Relaxed structures: Zn0.375Cd0.625Se/Zn0.5625Cd0.4375S0.25Se0.5625Te0.1875 on InP(001)

Each layer is strained to the substrate's lattice, and an alloy is one quasirandom cell.

Bulk Zn0.5625Cd0.4375S0.25Se0.5625Te0.1875, strained in its (001) plane (7 Cd, 4 S, 9 Se, 3 Te and 9 Zn atoms), relaxed in r2SCAN+rVV10:
32
Lattice="8.3226 0 0 0 8.3226 0 0 0 11.644" pbc="T T T"
Zn 0.147 0.074 0.726
Zn 4.013 0.143 0.782
Cd 0.023 4.088 0.814
Zn 4.085 3.968 0.872
S 2.077 0.156 2.088
Te 6.236 0.03 2.152
S 2.185 4.012 2.213
Se 6.096 4.141 2.299
Cd 2.252 6.284 3.446
Zn 2.115 2.052 3.493
Zn 6.201 2.119 3.686
Zn 6.039 6.218 3.668
Se 0.045 2.07 4.833
Se 4.107 1.977 4.981
Te 8.273 6.229 5.017
S 4.203 6.383 5.126
Cd 4.17 4.184 6.447
Zn 4.123 0.024 6.493
Cd 0.065 0.157 6.629
Cd 0.005 3.979 6.604
Se 6.112 0.14 7.982
S 2.245 0.156 7.955
Se 2.127 4.022 8.098
Se 6.211 4.024 8.135
Cd 2.045 6.344 9.324
Zn 2.158 1.989 9.457
Cd 6.292 6.295 9.476
Zn 6.198 2.027 9.557
Se 0.043 1.974 10.807
Se 4.139 2.073 10.941
Se 0.064 6.34 11.052
Te 4.102 6.202 11.152

A superlattice of the two layers (24 Cd, 7 S, 36 Se, 5 Te and 24 Zn atoms), relaxed in r2SCAN:
96
Lattice="8.3226 0 0 0 8.3226 0 0 0 35.5024" pbc="T T T"
Cd 4.154 4.14 0.713
Cd 4.181 8.307 0.709
Zn 0.016 0.149 0.781
Cd 0.038 4.013 0.879
Se 1.999 0.138 2.233
Se 6.352 0.15 2.235
Se 2.145 4.049 2.427
Se 6.208 4.034 2.387
Cd 6.291 6.298 3.735
Zn 2.07 2.035 3.816
Zn 6.261 2.045 3.815
Cd 2.036 6.314 3.764
Se 4.165 1.952 5.149
Se 0.004 2.074 5.224
Se 4.171 6.354 5.29
Se 8.317 6.239 5.403
Zn 4.158 0.027 6.675
Zn 8.322 0.034 6.657
Zn 0 4.118 6.665
Cd 4.156 4.117 6.686
Se 2.071 0.014 8.015
Se 6.247 0.014 8.006
Se 1.949 4.16 8.147
Se 6.367 4.16 8.138
Cd 2.012 2.038 9.7
Cd 6.294 2.036 9.683
Cd 2.014 6.297 9.71
Cd 6.291 6.299 9.696
Se 4.161 2.086 11.204
Se 4.159 6.238 11.256
Se 8.304 1.954 11.38
Se 8.306 6.383 11.426
Cd 4.157 0.029 12.835
Cd 4.182 4.131 12.848
Cd 8.281 4.147 12.843
Zn 8.298 0.036 12.909
Se 1.981 0.104 14.341
Se 6.311 0.099 14.377
Se 2.069 4.048 14.414
Se 6.233 4.081 14.504
Zn 2.049 2.063 15.841
Cd 2.072 6.25 15.831
Zn 6.24 2.051 15.887
Cd 6.223 6.295 15.956
Se 0.005 2.018 17.25
Se 4.124 2.086 17.23
Se 4.095 6.223 17.505
Se 0.039 6.325 17.483
Zn 4.015 0.082 18.668
Zn 0.144 0.075 18.761
Zn 4.087 4.069 18.762
Cd 0.001 4.104 18.907
Te 6.198 0.019 20.122
S 2.115 0.149 20.052
S 2.229 4.037 20.183
Se 6.042 4.168 20.291
Cd 2.26 6.295 21.446
Zn 2.157 2.058 21.456
Zn 6.166 2.12 21.646
Zn 6.029 6.232 21.678
Se 0.045 2.074 22.776
Se 4.107 1.979 22.992
Te 8.274 6.23 23.01
S 4.2 6.386 23.145
Zn 4.123 0.025 24.512
Cd 4.172 4.183 24.467
Cd 0.067 0.175 24.608
Cd 0.008 3.962 24.587
Se 6.119 0.144 25.99
S 2.24 0.156 25.966
Se 2.12 4.019 26.112
Se 6.223 4.028 26.145
Cd 2.067 6.344 27.349
Zn 2.166 1.986 27.482
Cd 6.286 6.301 27.499
Zn 6.197 2.031 27.571
Se 0.045 1.948 28.821
Se 4.143 2.068 28.985
Se 0.07 6.352 29.061
Te 4.11 6.198 29.205
Zn 0.142 0.067 30.416
Cd 0.038 4.082 30.424
Zn 4.019 0.142 30.492
Zn 4.092 3.961 30.586
S 2.068 0.147 31.791
Te 6.252 0.015 31.87
S 2.152 3.995 31.89
Se 6.161 4.109 31.962
Cd 2.202 6.257 33.148
Zn 2.064 2.048 33.197
Zn 6.265 2.119 33.398
Zn 6.106 6.159 33.352
Se 4.114 2.064 34.597
Se 0.054 2.007 34.676
S 4.224 6.22 34.725
Te 8.279 6.299 34.816
